Relaxed structures from a DFT study of these cases:
- perovskite CaTiO3 with 2 Sn for Ti in 8 formula units; one quasi-random cell, stress-free
- perovskite CaSnO3; stress-free

They can include metastable forms, forms that only their symmetry keeps from distorting, and reference structures, such as a clean host or a free molecule. Many lattices were held, and may come from another functional. Learned potentials proposed many of the starting structures, and made any amorphous part.

A crystal, started in the perovskite structure (8 Ca, 24 O, 2 Sn and 6 Ti atoms), loosely relaxed in PBEsol with the lattice free:
40
Lattice="7.6949 -0.0071 -0.0902 -0.0071 7.6666 0.0068 -0.0903 0.0068 7.7086" pbc="T T T"
Ca 3.613 7.625 0.109
Ca 7.422 7.626 0.136
O 3.82 2.283 1.449
O 5.456 0.008 1.485
O 3.755 5.433 1.547
O 1.363 3.923 1.605
Sn 1.84 1.945 1.875
Ti 5.661 1.889 1.919
Ti 5.73 5.747 1.866
Ti 1.906 5.754 1.96
O 7.583 6.096 2.126
O 2.298 7.632 2.148
O 7.551 1.57 2.191
O 5.911 3.864 2.186
Ca 3.955 3.909 3.6
O 5.297 1.64 3.738
Ca 0.094 3.924 3.68
O 2.224 2.416 3.807
O 2.117 5.415 3.783
O 5.352 6.052 3.767
Ca 7.32 7.646 3.89
Ca 3.65 7.634 4.054
O 1.558 7.635 5.22
O 7.495 2.314 5.273
O 7.542 5.451 5.37
O 5.253 3.873 5.507
Sn 1.789 1.942 5.73
Ti 5.674 5.731 5.695
Ti 5.663 1.911 5.778
Ti 1.812 5.804 5.837
O 6.027 0.022 5.881
O 3.707 6.103 6.01
O 3.777 1.562 6.077
O 2.019 3.92 6.229
Ca -0.065 3.903 7.463
Ca 3.972 3.893 7.521
O 5.973 2.237 7.596
O 5.91 5.496 7.616
O 1.458 6.158 7.638
O 1.342 1.495 7.652

A crystal, started in the perovskite structure (Ca4SnTi3O12), relaxed in PBEsol with the lattice free:
{"group": "P2_1", "cell": {"a": 7.681, "b": 7.673, "c": 7.706, "beta": 91.33}, "sites": [["Ca", "2a", 0.2109, 0.5028, 0.2584], ["Ca", "2a", 0.2266, 0.501, 0.7828], ["Ca", "2a", 0.2619, 0.9977, 0.7269], ["Ca", "2a", 0.2739, 0.9975, 0.222], ["O", "2a", 0.0265, 0.001, 0.042], ["O", "2a", 0.0411, 0.787, 0.7527], ["O", "2a", 0.0421, 0.2114, 0.7507], ["O", "2a", 0.059, 0.4957, 0.5251], ["O", "2a", 0.2409, 0.1918, 0.4552], ["O", "2a", 0.2412, 0.8005, 0.4558], ["O", "2a", 0.2492, 0.2904, 0.0422], ["O", "2a", 0.2498, 0.715, 0.0435], ["O", "2a", 0.4502, 0.004, 0.966], ["O", "2a", 0.4535, 0.6992, 0.7576], ["O", "2a", 0.4547, 0.305, 0.7564], ["O", "2a", 0.4627, 0.4994, 0.4222], ["Sn", "2a", 0.499, 0.2492, 0.4995], ["Ti", "2a", 0.0012, 0.252, 0.0057], ["Ti", "2a", 0.0035, 0.258, 0.507], ["Ti", "2a", 0.4996, 0.2426, 0.9978]]}

A crystal, started in the perovskite structure (Ca4SnTi3O12), relaxed in r2SCAN+rVV10 with the lattice free:
{"group": "P2_1", "cell": {"a": 7.687, "b": 7.677, "c": 7.705, "beta": 91.2}, "sites": [["Ca", "2a", 0.2133, 0.5022, 0.2587], ["Ca", "2a", 0.2272, 0.5011, 0.7812], ["Ca", "2a", 0.2617, 0.9983, 0.728], ["Ca", "2a", 0.2729, 0.9983, 0.2232], ["O", "2a", 0.0263, 0.0007, 0.0409], ["O", "2a", 0.0413, 0.7859, 0.7523], ["O", "2a", 0.0417, 0.2125, 0.7509], ["O", "2a", 0.0572, 0.4963, 0.5246], ["O", "2a", 0.2416, 0.1945, 0.4559], ["O", "2a", 0.2418, 0.7994, 0.4562], ["O", "2a", 0.2491, 0.2888, 0.0423], ["O", "2a", 0.25, 0.7154, 0.0432], ["O", "2a", 0.4521, 0.0033, 0.9661], ["O", "2a", 0.4543, 0.7002, 0.7569], ["O", "2a", 0.4549, 0.303, 0.756], ["O", "2a", 0.4634, 0.4996, 0.4263], ["Sn", "2a", 0.4993, 0.2494, 0.4996], ["Ti", "2a", 0.0013, 0.2515, 0.0042], ["Ti", "2a", 0.0028, 0.2568, 0.5052], ["Ti", "2a", 0.4999, 0.2439, 0.9981]]}

A crystal, started in the perovskite structure (Ca4SnTi3O12), relaxed in LDA with the lattice free:
{"group": "P2_1", "cell": {"a": 7.613, "b": 7.578, "c": 7.63, "beta": 91.47}, "sites": [["Ca", "2a", 0.209, 0.5012, 0.2592], ["Ca", "2a", 0.225, 0.5005, 0.7835], ["Ca", "2a", 0.2628, 0.9996, 0.7262], ["Ca", "2a", 0.2753, 0.9995, 0.2208], ["O", "2a", 0.0272, 0.0002, 0.0431], ["O", "2a", 0.0426, 0.7882, 0.7518], ["O", "2a", 0.0429, 0.2112, 0.7517], ["O", "2a", 0.0595, 0.4985, 0.5251], ["O", "2a", 0.241, 0.1931, 0.4545], ["O", "2a", 0.2412, 0.8036, 0.454], ["O", "2a", 0.2495, 0.7123, 0.0441], ["O", "2a", 0.2496, 0.2891, 0.0441], ["O", "2a", 0.4492, 0.0006, 0.9661], ["O", "2a", 0.4525, 0.6965, 0.7569], ["O", "2a", 0.4525, 0.304, 0.7567], ["O", "2a", 0.4622, 0.4996, 0.42], ["Sn", "2a", 0.4997, 0.2496, 0.4999], ["Ti", "2a", 0.0002, 0.7509, 0.9985], ["Ti", "2a", 0.0013, 0.2535, 0.5022], ["Ti", "2a", 0.4996, 0.2495, 0.9998]]}
